Relaxed crystal structures

La3Ni (Pnma), relaxed in r2SCAN:
{"group": "Pnma", "cell": {"a": 7.104, "b": 10.27, "c": 6.684}, "sites": [["La", "4c", 0.0428, 0.25, 0.1432], ["La", "8d", 0.1616, 0.0695, 0.6755], ["Ni", "4c", 0.3792, 0.25, 0.9331]]}

La2MgCo (Pnma), relaxed in r2SCAN:
{"group": "Pnma", "cell": {"a": 7.064, "b": 8.885, "c": 6.633}, "sites": [["Mg", "4c", 0.0616, 0.25, 0.1367], ["La", "8d", 0.1724, 0.0618, 0.6691], ["Co", "4c", 0.4372, 0.25, 0.9789]]}

Ca2LaRu (Pnma), relaxed in r2SCAN:
{"group": "Pnma", "cell": {"a": 7.547, "b": 9.918, "c": 6.683}, "sites": [["La", "4c", 0.0671, 0.25, 0.1489], ["Ca", "8d", 0.1668, 0.0716, 0.6706], ["Ru", "4c", 0.3559, 0.25, 1.0112]]}

CaLa2Ru (Pnma), relaxed in r2SCAN:
{"group": "Pnma", "cell": {"a": 7.427, "b": 10.15, "c": 6.763}, "sites": [["Ca", "4c", 0.0654, 0.25, 0.1425], ["La", "8d", 0.1658, 0.0746, 0.6718], ["Ru", "4c", 0.4422, 0.25, 0.911]]}

SrLa2Ru (Pnma), relaxed in r2SCAN:
{"group": "Pnma", "cell": {"a": 7.611, "b": 10.583, "c": 6.981}, "sites": [["Sr", "4c", 0.0586, 0.25, 0.1416], ["La", "8d", 0.1607, 0.081, 0.675], ["Ru", "4c", 0.4475, 0.25, 0.8802]]}

CaLa2Os (Pnma), relaxed in r2SCAN:
{"group": "Pnma", "cell": {"a": 7.47, "b": 9.808, "c": 6.701}, "sites": [["Ca", "4c", 0.0559, 0.25, 0.1415], ["La", "8d", 0.1697, 0.0698, 0.6758], ["Os", "4c", 0.4135, 0.25, 0.929]]}

RhBi3 (Pnma), relaxed in r2SCAN:
{"group": "Pnma", "cell": {"a": 6.871, "b": 8.84, "c": 6.78}, "sites": [["Bi", "4c", -0.0198, 0.25, 0.1299], ["Bi", "8d", 0.1767, 0.0675, 0.6586], ["Rh", "4c", 0.355, 0.25, 0.983]]}
